Relaxed crystal structures

Ga15Sn8IrO32 (P1), relaxed in r2SCAN:
{"group": "P1", "cell": {"a": 9.987, "b": 10.524, "c": 9.812, "alpha": 102.51, "beta": 62.72, "gamma": 77.63}, "sites": [["Ir", "1a", 0.5808, 0.3611, 0.3423], ["Ga", "1a", 0.4359, 0.1827, 0.5972], ["Ga", "1a", 0.3683, 0.3325, 0.1946], ["Ga", "1a", 0.636, 0.1747, 0.8097], ["Ga", "1a", 0.0621, 0.3183, 0.8826], ["Ga", "1a", 0.9743, 0.1394, 0.0967], ["Ga", "1a", 0.8718, 0.3325, 0.6899], ["Ga", "1a", 0.1475, 0.1668, 0.3177], ["Ga", "1a", 0.5561, 0.83, 0.3885], ["Ga", "1a", 0.4296, 0.6677, 0.6206], ["Ga", "1a", 0.3662, 0.8253, 0.1951], ["Ga", "1a", 0.6349, 0.6657, 0.8276], ["Ga", "1a", 0.0616, 0.8175, 0.8814], ["Ga", "1a", 0.9273, 0.6608, 0.114], ["Ga", "1a", 0.8587, 0.8335, 0.6904], ["Ga", "1a", 0.1277, 0.6704, 0.3183], ["Sn", "1a", 0.6913, 0.434, 0.0712], ["Sn", "1a", 0.3666, 0.0462, 0.8944], ["Sn", "1a", 0.1732, 0.4719, 0.5887], ["Sn", "1a", 0.8216, 0.066, 0.4138], ["Sn", "1a", 0.6785, 0.9576, 0.0815], ["Sn", "1a", 0.3338, 0.5443, 0.9157], ["Sn", "1a", 0.1788, 0.9605, 0.5731], ["Sn", "1a", 0.8274, 0.5518, 0.4223], ["O", "1a", 0.4263, 0.0084, 0.5346], ["O", "1a", 0.6908, 0.0014, 0.8184], ["O", "1a", 0.3855, 0.3157, 0.3736], ["O", "1a", 0.4677, 0.1729, 0.7736], ["O", "1a", 0.7974, 0.2825, 0.1566], ["O", "1a", 0.137, 0.1788, 0.9451], ["O", "1a", 0.5556, 0.3126, 0.0081], ["O", "1a", 0.3012, 0.1894, 0.1349], ["O", "1a", 0.938, -0.0215, 0.0619], ["O", "1a", 0.2158, -0.0003, 0.3351], ["O", "1a", 0.8988, 0.2865, 0.8512], ["O", "1a", 0.9794, 0.1577, 0.2859], ["O", "1a", 0.2338, 0.3186, 0.7013], ["O", "1a", 0.6132, 0.2127, 0.4465], ["O", "1a", 0.0582, 0.3136, 0.5108], ["O", "1a", 0.7834, 0.2078, 0.6356], ["O", "1a", 0.3953, 0.5056, 0.5649], ["O", "1a", 0.7091, 0.5012, 0.8521], ["O", "1a", 0.3919, 0.7927, 0.3632], ["O", "1a", 0.4704, 0.6508, 0.7878], ["O", "1a", 0.7361, 0.8025, 0.1931], ["O", "1a", 0.1105, 0.6754, 0.9544], ["O", "1a", 0.5523, 0.8125, 0.0181], ["O", "1a", 0.2792, 0.699, 0.1398], ["O", "1a", 0.9126, 0.4902, 0.0472], ["O", "1a", 0.2008, 0.4993, 0.3212], ["O", "1a", 0.8878, 0.8099, 0.8592], ["O", "1a", 0.9533, 0.6636, 0.2915], ["O", "1a", 0.2413, 0.8143, 0.7067], ["O", "1a", 0.6059, 0.7003, 0.4755], ["O", "1a", 0.0467, 0.8149, 0.511], ["O", "1a", 0.7835, 0.6916, 0.6458]]}

Ga16Sn7OsO32 (Cm), relaxed in r2SCAN:
{"group": "Cm", "cell": {"a": 10.331, "b": 16.864, "c": 10.499, "beta": 115.7}, "sites": [["Ga", "4b", 0, 0.0959, 0], ["Ga", "4b", 0.0024, 0.4037, 0.0084], ["Ga", "4b", 0.0096, 0.4042, 0.5005], ["Ga", "4b", 0.0136, 0.0982, 0.5063], ["Ga", "4b", 0.1793, 0.3525, 0.8461], ["Ga", "4b", 0.1831, 0.1502, 0.8511], ["Ga", "4b", 0.189, 0.1416, 0.3383], ["Ga", "4b", 0.1918, 0.3463, 0.3475], ["Sn", "2a", 0.3021, 0, 0.6393], ["Sn", "2a", 0.7923, 0, 0.1412], ["Sn", "2a", 0.7966, 0, 0.634], ["Sn", "4b", 0.3708, 0.2479, 0.7245], ["Sn", "4b", 0.3855, 0.25, 0.2227], ["Os", "2a", 0.2628, 0, 0.1034], ["O", "2a", 0.0591, 0, 0.9524], ["O", "2a", 0.0842, 0, 0.4837], ["O", "2a", 0.5741, 0, 0.9809], ["O", "2a", 0.58, 0, 0.4663], ["O", "4b", 0.012, 0.3399, 0.8677], ["O", "4b", 0.016, 0.1651, 0.8709], ["O", "4b", 0.0239, 0.159, 0.363], ["O", "4b", 0.0268, 0.3343, 0.3728], ["O", "4b", 0.1581, 0.392, 0.6766], ["O", "4b", 0.1593, 0.3867, 0.1762], ["O", "4b", 0.1638, 0.0973, 0.1702], ["O", "4b", 0.1642, 0.1161, 0.6791], ["O", "4b", 0.2562, 0.2516, 0.8471], ["O", "4b", 0.2594, 0.2444, 0.334], ["O", "4b", 0.3201, 0.4073, 0.9918], ["O", "4b", 0.3219, 0.0945, 0.9996], ["O", "4b", 0.3289, 0.0908, 0.4898], ["O", "4b", 0.3305, 0.4033, 0.4902]]}

Ga16Sn7OsO32 (Cm), relaxed in r2SCANh:
{"group": "Cm", "cell": {"a": 10.303, "b": 16.817, "c": 10.497, "beta": 115.64}, "sites": [["Ga", "4b", 0, 0.0958, 0], ["Ga", "4b", 0.002, 0.4037, 0.008], ["Ga", "4b", 0.0088, 0.4039, 0.5011], ["Ga", "4b", 0.0123, 0.0982, 0.506], ["Ga", "4b", 0.1793, 0.3523, 0.8461], ["Ga", "4b", 0.1827, 0.1499, 0.8507], ["Ga", "4b", 0.1877, 0.1418, 0.3384], ["Ga", "4b", 0.1903, 0.3465, 0.3468], ["Sn", "2a", 0.3007, 0, 0.6377], ["Sn", "2a", 0.7917, 0, 0.1395], ["Sn", "2a", 0.7955, 0, 0.6322], ["Sn", "4b", 0.3717, 0.2482, 0.7259], ["Sn", "4b", 0.3848, 0.25, 0.2239], ["Os", "2a", 0.2621, 0, 0.1035], ["O", "2a", 0.0578, 0, 0.9521], ["O", "2a", 0.0832, 0, 0.4839], ["O", "2a", 0.5742, 0, 0.9815], ["O", "2a", 0.5788, 0, 0.4677], ["O", "4b", 0.0121, 0.3397, 0.8681], ["O", "4b", 0.0164, 0.1652, 0.8719], ["O", "4b", 0.023, 0.1594, 0.3636], ["O", "4b", 0.0254, 0.3347, 0.3725], ["O", "4b", 0.1566, 0.3912, 0.6763], ["O", "4b", 0.1576, 0.3863, 0.1758], ["O", "4b", 0.1616, 0.0973, 0.1708], ["O", "4b", 0.1617, 0.1162, 0.6784], ["O", "4b", 0.2561, 0.2514, 0.847], ["O", "4b", 0.2584, 0.2446, 0.3342], ["O", "4b", 0.3197, 0.4074, 0.991], ["O", "4b", 0.3211, 0.0939, 0.9976], ["O", "4b", 0.3275, 0.0907, 0.4889], ["O", "4b", 0.3287, 0.4039, 0.4885]]}

Ga15Sn8NbO32 (P1), relaxed in r2SCAN:
{"group": "P1", "cell": {"a": 10.082, "b": 10.944, "c": 9.929, "alpha": 103.91, "beta": 62.11, "gamma": 75.29}, "sites": [["Nb", "1a", 0.5578, 0.3511, 0.3775], ["Ga", "1a", 0.426, 0.1698, 0.6049], ["Ga", "1a", 0.352, 0.3296, 0.1964], ["Ga", "1a", 0.6311, 0.1667, 0.8035], ["Ga", "1a", 0.0405, 0.3321, 0.9036], ["Ga", "1a", 0.9655, 0.1574, 0.1119], ["Ga", "1a", 0.8501, 0.3241, 0.6999], ["Ga", "1a", 0.1549, 0.1523, 0.314], ["Ga", "1a", 0.5655, 0.8254, 0.3789], ["Ga", "1a", 0.4362, 0.6998, 0.6246], ["Ga", "1a", 0.3858, 0.8073, 0.1855], ["Ga", "1a", 0.6492, 0.6652, 0.7979], ["Ga", "1a", 0.0557, 0.8364, 0.8917], ["Ga", "1a", 0.9488, 0.67, 0.1052], ["Ga", "1a", 0.8633, 0.8331, 0.6875], ["Ga", "1a", 0.1373, 0.6723, 0.3121], ["Sn", "1a", 0.6202, 0.4554, 0.1078], ["Sn", "1a", 0.3663, 0.0469, 0.8893], ["Sn", "1a", 0.1352, 0.4459, 0.5997], ["Sn", "1a", 0.844, 0.0445, 0.3883], ["Sn", "1a", 0.6606, 0.9486, 0.085], ["Sn", "1a", 0.3725, 0.551, 0.8865], ["Sn", "1a", 0.1718, 0.9628, 0.5768], ["Sn", "1a", 0.8715, 0.5474, 0.3765], ["O", "1a", 0.4199, 0.0021, 0.543], ["O", "1a", 0.6771, -0.0005, 0.8166], ["O", "1a", 0.3718, 0.3131, 0.3732], ["O", "1a", 0.457, 0.1729, 0.7779], ["O", "1a", 0.7772, 0.3221, 0.2437], ["O", "1a", 0.123, 0.1857, 0.9493], ["O", "1a", 0.5329, 0.3144, 0.0058], ["O", "1a", 0.2945, 0.1866, 0.1383], ["O", "1a", 0.9221, 0.0061, 0.0747], ["O", "1a", 0.2297, -0.0114, 0.3242], ["O", "1a", 0.8701, 0.3189, 0.8783], ["O", "1a", 0.9897, 0.1444, 0.283], ["O", "1a", 0.2192, 0.3115, 0.7033], ["O", "1a", 0.6029, 0.1879, 0.4417], ["O", "1a", 0.0509, 0.2993, 0.5212], ["O", "1a", 0.7927, 0.1848, 0.6309], ["O", "1a", 0.4336, 0.5299, 0.5404], ["O", "1a", 0.6792, 0.4909, 0.7871], ["O", "1a", 0.4004, 0.7907, 0.3612], ["O", "1a", 0.4559, 0.6913, 0.7982], ["O", "1a", 0.7438, 0.8084, 0.1865], ["O", "1a", 0.1197, 0.6943, 0.9495], ["O", "1a", 0.5718, 0.7964, 0.0058], ["O", "1a", 0.3, 0.687, 0.1316], ["O", "1a", 0.9429, 0.5011, 0.0757], ["O", "1a", 0.181, 0.5021, 0.3192], ["O", "1a", 0.8926, 0.8203, 0.8575], ["O", "1a", 0.959, 0.6892, 0.2926], ["O", "1a", 0.2323, 0.8324, 0.7099], ["O", "1a", 0.6222, 0.7037, 0.463], ["O", "1a", 0.0563, 0.8157, 0.5109], ["O", "1a", 0.8057, 0.6907, 0.63]]}

Ga16Sn7TcO32 (Cm), relaxed in r2SCAN:
{"group": "Cm", "cell": {"a": 10.352, "b": 16.936, "c": 10.66, "beta": 117.05}, "sites": [["Ga", "4b", 0, 0.0955, 0], ["Ga", "4b", 0.0026, 0.4028, 0.5017], ["Ga", "4b", 0.0044, 0.402, 0.0052], ["Ga", "4b", 0.0045, 0.0978, 0.5056], ["Ga", "4b", 0.178, 0.146, 0.3427], ["Ga", "4b", 0.1776, 0.3511, 0.8442], ["Ga", "4b", 0.179, 0.3482, 0.3447], ["Ga", "4b", 0.1813, 0.15, 0.8499], ["Sn", "2a", 0.2968, 0, 0.6362], ["Sn", "2a", 0.7934, 0, 0.6299], ["Sn", "2a", 0.7968, 0, 0.1347], ["Sn", "4b", 0.3661, 0.2496, 0.7252], ["Sn", "4b", 0.3659, 0.2517, 0.2228], ["Tc", "2a", 0.2812, 0, 0.1259], ["O", "2a", 0.0514, 0, 0.9536], ["O", "2a", 0.075, 0, 0.4826], ["O", "2a", 0.5689, 0, 0.4701], ["O", "2a", 0.5744, 0, 0.9837], ["O", "4b", 0.0115, 0.3385, 0.3645], ["O", "4b", 0.0107, 0.3399, 0.8643], ["O", "4b", 0.0134, 0.1607, 0.3665], ["O", "4b", 0.016, 0.1646, 0.8724], ["O", "4b", 0.1557, 0.3868, 0.6746], ["O", "4b", 0.1567, 0.1041, 0.1766], ["O", "4b", 0.1571, 0.116, 0.6784], ["O", "4b", 0.1597, 0.3814, 0.1749], ["O", "4b", 0.2535, 0.2469, 0.3442], ["O", "4b", 0.2564, 0.2509, 0.8488], ["O", "4b", 0.3186, 0.4071, 0.9901], ["O", "4b", 0.3201, 0.4063, 0.4868], ["O", "4b", 0.3207, 0.0909, 0.4889], ["O", "4b", 0.3243, 0.0944, 0.9956]]}

Ga16Sn7ReO32 (Cm), relaxed in r2SCAN:
{"group": "Cm", "cell": {"a": 10.393, "b": 16.868, "c": 10.414, "beta": 114.82}, "sites": [["Ga", "4b", -0.0122, 0.0954, -0.0131], ["Ga", "4b", 0.0141, 0.4048, 0.4914], ["Ga", "4b", 0, 0.4039, 0], ["Ga", "4b", 0.0159, 0.0977, 0.4927], ["Ga", "4b", 0.1952, 0.1398, 0.3241], ["Ga", "4b", 0.1751, 0.351, 0.8371], ["Ga", "4b", 0.1967, 0.3443, 0.338], ["Ga", "4b", 0.1774, 0.149, 0.8381], ["Sn", "2a", 0.3014, 0, 0.6265], ["Sn", "2a", 0.7989, 0, 0.6245], ["Sn", "2a", 0.7841, 0, 0.1338], ["Sn", "4b", 0.3697, 0.2481, 0.7152], ["Sn", "4b", 0.3984, 0.2499, 0.2143], ["Re", "2a", 0.2569, 0, 0.0844], ["O", "2a", 0.0245, 0, 0.9266], ["O", "2a", 0.0874, 0, 0.4693], ["O", "2a", 0.5871, 0, 0.4605], ["O", "2a", 0.5706, 0, 0.9702], ["O", "4b", 0.0367, 0.3308, 0.3708], ["O", "4b", 0.0076, 0.3396, 0.858], ["O", "4b", 0.0306, 0.1579, 0.3493], ["O", "4b", 0.0138, 0.1659, 0.8626], ["O", "4b", 0.1582, 0.392, 0.6692], ["O", "4b", 0.1582, 0.0919, 0.1531], ["O", "4b", 0.1621, 0.1145, 0.6668], ["O", "4b", 0.1549, 0.3876, 0.1659], ["O", "4b", 0.2628, 0.2429, 0.3167], ["O", "4b", 0.2519, 0.25, 0.8367], ["O", "4b", 0.3132, 0.402, 0.9878], ["O", "4b", 0.3351, 0.4009, 0.4777], ["O", "4b", 0.3327, 0.0911, 0.4773], ["O", "4b", 0.3167, 0.0912, 0.9842]]}

Ga16RhSn7O32 (Cm), relaxed in r2SCAN:
{"group": "Cm", "cell": {"a": 10.345, "b": 16.844, "c": 10.495, "beta": 115.52}, "sites": [["Ga", "4b", 0, 0.0937, 0], ["Ga", "4b", 0.0045, 0.4042, 0.0107], ["Ga", "4b", 0.0157, 0.4035, 0.5073], ["Ga", "4b", 0.0169, 0.0981, 0.5071], ["Ga", "4b", 0.1832, 0.3511, 0.852], ["Ga", "4b", 0.1844, 0.1485, 0.8529], ["Ga", "4b", 0.193, 0.1405, 0.3386], ["Ga", "4b", 0.1947, 0.3455, 0.3495], ["Rh", "2a", 0.2614, 0, 0.1007], ["Sn", "2a", 0.3046, 0, 0.6405], ["Sn", "2a", 0.7937, 0, 0.1451], ["Sn", "2a", 0.802, 0, 0.6355], ["Sn", "4b", 0.3742, 0.2484, 0.7292], ["Sn", "4b", 0.3918, 0.25, 0.2259], ["O", "2a", 0.0351, 0, 0.9316], ["O", "2a", 0.0878, 0, 0.484], ["O", "2a", 0.5777, 0, 0.983], ["O", "2a", 0.5837, 0, 0.4731], ["O", "4b", 0.0144, 0.3399, 0.871], ["O", "4b", 0.0204, 0.1662, 0.8769], ["O", "4b", 0.0284, 0.1587, 0.364], ["O", "4b", 0.0315, 0.3339, 0.3778], ["O", "4b", 0.1596, 0.3871, 0.1786], ["O", "4b", 0.1636, 0.0929, 0.1712], ["O", "4b", 0.1635, 0.3899, 0.6824], ["O", "4b", 0.1657, 0.1152, 0.6806], ["O", "4b", 0.2596, 0.2498, 0.8521], ["O", "4b", 0.2616, 0.2436, 0.333], ["O", "4b", 0.3228, 0.0906, 0.9985], ["O", "4b", 0.3233, 0.4044, 0.9997], ["O", "4b", 0.3329, 0.0906, 0.4907], ["O", "4b", 0.3343, 0.4022, 0.4909]]}

PtGa15Sn8O32 (P1), relaxed in r2SCAN:
{"group": "P1", "cell": {"a": 9.95, "b": 10.469, "c": 9.831, "alpha": 102.56, "beta": 62.89, "gamma": 78.15}, "sites": [["Pt", "1a", 0.5949, 0.3716, 0.3484], ["Ga", "1a", 0.4406, 0.1822, 0.5977], ["Ga", "1a", 0.3716, 0.3291, 0.191], ["Ga", "1a", 0.638, 0.1726, 0.8094], ["Ga", "1a", 0.0702, 0.3149, 0.8747], ["Ga", "1a", 0.9636, 0.1384, 0.0944], ["Ga", "1a", 0.8729, 0.335, 0.6867], ["Ga", "1a", 0.1413, 0.1704, 0.3147], ["Ga", "1a", 0.5542, 0.8314, 0.3874], ["Ga", "1a", 0.4251, 0.6769, 0.6317], ["Ga", "1a", 0.3608, 0.8292, 0.1951], ["Ga", "1a", 0.6343, 0.6655, 0.8332], ["Ga", "1a", 0.0611, 0.8114, 0.8828], ["Ga", "1a", 0.9259, 0.6548, 0.1156], ["Ga", "1a", 0.858, 0.8313, 0.6914], ["Ga", "1a", 0.1259, 0.6687, 0.3198], ["Sn", "1a", 0.7036, 0.4179, 0.0646], ["Sn", "1a", 0.36, 0.0458, 0.8969], ["Sn", "1a", 0.1896, 0.4673, 0.5728], ["Sn", "1a", 0.824, 0.0656, 0.4136], ["Sn", "1a", 0.6826, 0.9574, 0.0817], ["Sn", "1a", 0.3328, 0.5427, 0.9188], ["Sn", "1a", 0.1763, 0.9607, 0.571], ["Sn", "1a", 0.8139, 0.5523, 0.4279], ["O", "1a", 0.4276, 0.0092, 0.5327], ["O", "1a", 0.6942, 0.0002, 0.8203], ["O", "1a", 0.3934, 0.3052, 0.3619], ["O", "1a", 0.4664, 0.172, 0.7777], ["O", "1a", 0.7764, 0.2424, 0.1241], ["O", "1a", 0.1315, 0.1763, 0.9452], ["O", "1a", 0.5583, 0.3138, 0.0067], ["O", "1a", 0.297, 0.1907, 0.1313], ["O", "1a", 0.944, -0.0322, 0.0661], ["O", "1a", 0.2072, 0.0021, 0.3327], ["O", "1a", 0.9087, 0.2834, 0.8399], ["O", "1a", 0.9692, 0.1675, 0.2849], ["O", "1a", 0.2407, 0.318, 0.6974], ["O", "1a", 0.6177, 0.2153, 0.4561], ["O", "1a", 0.0545, 0.3182, 0.5054], ["O", "1a", 0.7852, 0.2064, 0.6362], ["O", "1a", 0.4053, 0.5086, 0.5661], ["O", "1a", 0.7106, 0.5001, 0.8553], ["O", "1a", 0.388, 0.7959, 0.3625], ["O", "1a", 0.4666, 0.6547, 0.796], ["O", "1a", 0.7367, 0.7954, 0.1918], ["O", "1a", 0.1093, 0.6666, 0.9532], ["O", "1a", 0.5498, 0.8142, 0.0209], ["O", "1a", 0.2725, 0.7013, 0.1419], ["O", "1a", 0.9148, 0.4801, 0.0496], ["O", "1a", 0.2106, 0.4988, 0.3187], ["O", "1a", 0.8869, 0.8061, 0.8596], ["O", "1a", 0.952, 0.6556, 0.2927], ["O", "1a", 0.2363, 0.8168, 0.7108], ["O", "1a", 0.6008, 0.7082, 0.4833], ["O", "1a", 0.0448, 0.8131, 0.5118], ["O", "1a", 0.7827, 0.6871, 0.6468]]}

AgGa16Sn7O32 (Cm), relaxed in r2SCAN:
{"group": "Cm", "cell": {"a": 10.354, "b": 16.957, "c": 10.537, "beta": 118.1}, "sites": [["Ag", "2a", 0, 0, 0], ["Ga", "4b", 0.1153, 0.1538, 0.2914], ["Ga", "4b", 0.121, 0.3557, 0.301], ["Ga", "4b", 0.1248, 0.3453, 0.7925], ["Ga", "4b", 0.1321, 0.1443, 0.8036], ["Ga", "4b", 0.292, 0.4015, 0.1337], ["Ga", "4b", 0.2981, 0.0924, 0.1511], ["Ga", "4b", 0.3005, 0.0974, 0.6364], ["Ga", "4b", 0.3088, 0.4053, 0.6512], ["Sn", "2a", 0.0057, 0, 0.4992], ["Sn", "2a", 0.4928, 0, 0.0052], ["Sn", "2a", 0.5235, 0, 0.5138], ["Sn", "4b", 0.4323, 0.2531, 0.4232], ["Sn", "4b", 0.451, 0.2457, 0.9274], ["O", "2a", 0.2311, 0, 0.6589], ["O", "2a", 0.2981, 0, 0.2438], ["O", "2a", 0.7209, 0, 0.1502], ["O", "2a", 0.7427, 0, 0.6929], ["O", "4b", 0.0511, 0.2446, 0.7942], ["O", "4b", 0.0511, 0.2558, 0.3086], ["O", "4b", 0.1336, 0.3747, 0.9628], ["O", "4b", 0.1404, 0.1168, 0.4643], ["O", "4b", 0.145, 0.4042, 0.4686], ["O", "4b", 0.1497, 0.1026, 0.9692], ["O", "4b", 0.2829, 0.1672, 0.2732], ["O", "4b", 0.2883, 0.3429, 0.2831], ["O", "4b", 0.2914, 0.3346, 0.7741], ["O", "4b", 0.2972, 0.1591, 0.7803], ["O", "4b", 0.4699, 0.3988, 0.1431], ["O", "4b", 0.4766, 0.0924, 0.1486], ["O", "4b", 0.4826, 0.0932, 0.6454], ["O", "4b", 0.4843, 0.4099, 0.6522]]}

Ga15Sn8TaO32 (P1), relaxed in r2SCAN:
{"group": "P1", "cell": {"a": 10.094, "b": 10.924, "c": 9.94, "alpha": 103.88, "beta": 62.03, "gamma": 75.31}, "sites": [["Ta", "1a", 0.5567, 0.3496, 0.3737], ["Ga", "1a", 0.4236, 0.17, 0.6041], ["Ga", "1a", 0.3519, 0.3297, 0.1943], ["Ga", "1a", 0.6293, 0.1671, 0.8018], ["Ga", "1a", 0.0383, 0.3312, 0.9022], ["Ga", "1a", 0.9658, 0.1556, 0.1113], ["Ga", "1a", 0.8495, 0.3233, 0.6977], ["Ga", "1a", 0.1568, 0.1501, 0.312], ["Ga", "1a", 0.5647, 0.8243, 0.3775], ["Ga", "1a", 0.4353, 0.6993, 0.6238], ["Ga", "1a", 0.3875, 0.8039, 0.1841], ["Ga", "1a", 0.6478, 0.6649, 0.7962], ["Ga", "1a", 0.0544, 0.8354, 0.8902], ["Ga", "1a", 0.9477, 0.6685, 0.1034], ["Ga", "1a", 0.8614, 0.8337, 0.6866], ["Ga", "1a", 0.1353, 0.6722, 0.3115], ["Sn", "1a", 0.6176, 0.4572, 0.1064], ["Sn", "1a", 0.3657, 0.0465, 0.8885], ["Sn", "1a", 0.1328, 0.446, 0.5984], ["Sn", "1a", 0.8437, 0.0428, 0.387], ["Sn", "1a", 0.6596, 0.9478, 0.0836], ["Sn", "1a", 0.3715, 0.5505, 0.8861], ["Sn", "1a", 0.1718, 0.9628, 0.5752], ["Sn", "1a", 0.8695, 0.5468, 0.3759], ["O", "1a", 0.4188, 0.0017, 0.5403], ["O", "1a", 0.6746, 0, 0.8161], ["O", "1a", 0.3718, 0.3125, 0.3716], ["O", "1a", 0.456, 0.1723, 0.7755], ["O", "1a", 0.7769, 0.3192, 0.2486], ["O", "1a", 0.1213, 0.1851, 0.9485], ["O", "1a", 0.5295, 0.3164, 0.0029], ["O", "1a", 0.2946, 0.1862, 0.137], ["O", "1a", 0.9209, 0.0049, 0.0738], ["O", "1a", 0.234, -0.0129, 0.3231], ["O", "1a", 0.8685, 0.3186, 0.8761], ["O", "1a", 0.9944, 0.1382, 0.2786], ["O", "1a", 0.2168, 0.3114, 0.7025], ["O", "1a", 0.5993, 0.1907, 0.4419], ["O", "1a", 0.0509, 0.2981, 0.5189], ["O", "1a", 0.7926, 0.1833, 0.6283], ["O", "1a", 0.4368, 0.5274, 0.5371], ["O", "1a", 0.6793, 0.4889, 0.7798], ["O", "1a", 0.3996, 0.7885, 0.3613], ["O", "1a", 0.4536, 0.6919, 0.7982], ["O", "1a", 0.7429, 0.8076, 0.1852], ["O", "1a", 0.1184, 0.6923, 0.9471], ["O", "1a", 0.5716, 0.7951, 0.004], ["O", "1a", 0.2969, 0.6879, 0.1312], ["O", "1a", 0.9398, 0.5001, 0.0753], ["O", "1a", 0.1807, 0.5024, 0.3205], ["O", "1a", 0.8914, 0.8202, 0.8558], ["O", "1a", 0.9586, 0.6875, 0.2902], ["O", "1a", 0.2314, 0.8309, 0.7083], ["O", "1a", 0.6213, 0.7035, 0.4627], ["O", "1a", 0.0535, 0.8168, 0.5096], ["O", "1a", 0.8041, 0.691, 0.6288]]}
